Relaxed surfaces of GaLiPd2 (P63/mmc)

Miller indices refer to the conventional cell with roughly a = 4.2 Å, c = 7.7 Å. A slab's termination, or an adsorbate's site, needn't be the most stable one. Unless it was free, the lattice is the bulk crystal's, which may come from another functional.

A (0001) slab (4 Ga, 4 Li and 8 Pd atoms), relaxed in r2SCAN with the first 6 atoms held:
16
Lattice="4.2683 0 0 -2.1342 3.6965 0 0 0 28.932" pbc="T T F"
Ga 0 0 11.773
Pd 2.134 1.232 12.399
Li 0 2.464 13.777
Pd 2.134 1.232 15.155
Ga 0 0 15.781
Pd 0 2.464 16.406
Pd 2.134 1.232 7.224
Ga 0 0 7.772
Pd 0 2.464 8.406
Li 2.134 1.232 9.761
Pd 0 2.464 11.145
Li 2.134 1.232 17.775
Pd 0 2.464 19.169
Ga 0 0 19.839
Pd 2.134 1.232 20.396
Li 0 2.464 21.698

A (0001) slab (8 Ga, 8 Li and 16 Pd atoms), relaxed in r2SCAN:
32
Lattice="4.2683 0 0 0 7.393 0 0 0 30.3102" pbc="T T F"
Li 2.134 1.253 7.254
Pd 0 2.449 8.567
Pd 2.134 6.181 8.573
Ga 2.134 3.705 9.12
Ga 0 7.391 9.125
Pd 0 4.92 9.73
Pd 2.134 1.244 9.792
Li 2.134 6.16 11.138
Li 0 2.467 11.164
Pd 2.134 1.227 12.525
Pd 0 4.925 12.486
Ga 2.134 3.693 13.141
Ga 0 7.388 13.157
Pd 0 2.465 13.773
Pd 2.134 6.15 13.756
Li 0 4.919 15.144
Li 2.134 1.223 15.166
Pd 2.134 6.162 16.537
Pd 0 2.453 16.554
Ga 2.134 3.691 17.153
Ga 0 7.389 17.169
Pd 2.134 1.228 17.824
Pd 0 4.923 17.785
Li 2.134 6.164 19.146
Li 0 2.463 19.172
Pd 0 4.94 20.519
Pd 2.134 1.224 20.58
Ga 0 0.008 21.19
Ga 2.134 3.694 21.186
Pd 0 2.485 21.737
Pd 2.134 6.146 21.743
Li 0 4.95 23.056

A (10-16) slab (18 Ga, 18 Li and 36 Pd atoms), relaxed in r2SCAN with the first 32 atoms held:
72
Lattice="4.2683 0 0 0 23.5828 0 0 0 27.8902" pbc="T T F"
Pd 0 13.569 11.916
Li 0 5.723 11.956
Pd 0 21.459 11.996
Ga 0 11.039 12.165
Ga 2.134 22.83 12.165
Pd 0 0.619 12.335
Pd 0 8.509 12.415
Li 0 16.355 12.375
Li 2.134 2.246 13.212
Pd 2.134 10.093 13.172
Pd 2.134 17.983 13.252
Ga 2.134 7.563 13.422
Ga 0 19.354 13.422
Li 2.134 12.879 13.631
Pd 2.134 20.725 13.591
Pd 2.134 5.032 13.671
Pd 0 6.616 14.429
Pd 0 14.506 14.508
Li 0 22.353 14.469
Ga 0 4.086 14.678
Ga 2.134 15.878 14.678
Pd 0 17.249 14.848
Pd 0 1.556 14.927
Li 0 9.402 14.887
Pd 2.134 3.14 15.685
Li 2.134 18.876 15.725
Pd 2.134 11.03 15.765
Ga 2.134 0.61 15.934
Ga 0 12.401 15.934
Li 2.134 5.926 16.144
Pd 2.134 13.773 16.104
Pd 2.134 21.662 16.184
Pd 0 22.791 7.587
Pd 2.134 0.707 8.14
Li 2.134 3.53 8.128
Ga 2.134 21.641 8.343
Ga 0 1.958 8.437
Pd 2.134 19.081 8.706
Pd 0 20.64 9.312
Pd 0 4.506 9.363
Ga 2.134 6.057 9.575
Ga 0 18.097 9.652
Pd 0 7.243 9.976
Pd 0 15.559 10.009
Li 0 23.228 9.982
Pd 2.134 17.13 10.645
Pd 2.134 1.387 10.725
Li 2.134 8.997 10.666
Ga 2.134 14.576 10.927
Pd 2.134 4.11 11.124
Li 2.134 19.907 11.077
Ga 0 2.794 11.205
Pd 2.134 12.029 11.243
Pd 0 7.564 17.044
Li 0 15.523 16.953
Pd 0 23.25 16.962
Ga 2.134 8.949 17.254
Pd 0 10.3 17.342
Pd 0 18.283 17.298
Ga 0 20.763 17.293
Li 0 2.436 17.391
Pd 2.134 19.706 18.078
Pd 2.134 4.113 18.237
Li 2.134 11.864 18.164
Ga 0 5.488 18.529
Pd 2.134 6.84 18.625
Li 2.134 22.556 18.697
Pd 0 0.674 19.416
Li 0 8.436 19.421
Ga 2.134 1.939 19.612
Pd 0 3.342 19.796
Li 2.134 4.896 20.644

A (10-13) slab (20 Ga, 20 Li and 40 Pd atoms), relaxed in r2SCAN:
80
Lattice="8.5367 0 0 2.1342 13.6828 0 0 0 25.1067" pbc="T T F"
Li 2.417 4.426 8.038
Li 6.122 4.427 8.035
Pd 4.27 0.156 8.118
Pd 4.27 8.91 8.127
Pd 2.131 13.641 8.116
Pd 8.535 8.78 8.182
Ga 2.114 7.583 8.267
Ga 6.423 7.578 8.26
Li 6.426 10.75 8.28
Li 2.112 10.76 8.282
Pd 2.017 1.712 8.444
Pd 6.517 1.716 8.445
Pd 8.541 5.932 8.505
Pd 4.269 6.278 8.531
Ga 8.537 3.259 8.614
Ga 4.279 12.968 9.182
Ga 8.526 12.973 9.196
Li 4.267 1.599 10.129
Pd 4.266 10.624 10.147
Pd 8.539 10.61 10.132
Pd 2.175 6.045 10.267
Pd 6.365 6.048 10.265
Li 8.533 1.269 10.353
Ga 4.27 4.59 10.363
Pd 6.403 12.356 10.416
Li 8.534 7.823 10.544
Pd 2.133 12.316 10.486
Pd 2.004 3.317 10.58
Pd 6.534 3.321 10.581
Li 4.272 7.854 10.572
Ga 8.538 4.977 10.882
Ga 2.129 9.99 11.428
Ga 6.408 10.021 11.398
Pd 4.27 3.071 12.301
Li 8.591 12.242 12.276
Li 4.213 12.257 12.278
Pd 2.129 7.663 12.449
Pd 6.407 7.673 12.443
Pd 8.537 3.074 12.492
Pd 4.268 0.324 12.615
Ga 2.134 1.699 12.553
Ga 6.403 1.699 12.553
Pd 4.274 9.418 12.658
Pd 8.532 9.408 12.664
Pd 8.535 0.327 12.806
Li 2.189 4.824 12.829
Li 6.349 4.839 12.831
Ga 4.273 7.091 13.678
Ga 8.531 7.06 13.709
Ga 6.401 12.104 14.225
Pd 2.264 0.081 14.526
Pd 6.271 0.077 14.525
Li 2.13 9.227 14.535
Pd 4.269 4.765 14.62
Li 6.405 9.258 14.563
Pd 8.536 4.726 14.691
Ga 2.132 12.491 14.744
Li 4.272 2.129 14.754
Pd 4.227 11.036 14.84
Pd 8.574 11.033 14.842
Li 8.538 1.799 14.978
Pd 2.136 6.457 14.96
Pd 6.4 6.471 14.975
Ga 2.124 4.113 15.925
Ga 6.414 4.108 15.911
Ga 4.268 0.139 16.493
Pd 2.134 10.803 16.575
Pd 6.399 11.149 16.602
Pd 2.251 1.686 16.662
Pd 6.288 1.682 16.662
Li 4.291 6.321 16.825
Li 8.513 6.331 16.826
Ga 4.288 9.498 16.839
Ga 8.516 9.503 16.846
Pd 6.404 8.301 16.924
Pd 8.535 3.242 16.989
Pd 4.271 3.44 16.99
Pd 2.133 8.171 16.98
Li 3.985 12.655 17.069
Li 8.817 12.654 17.071
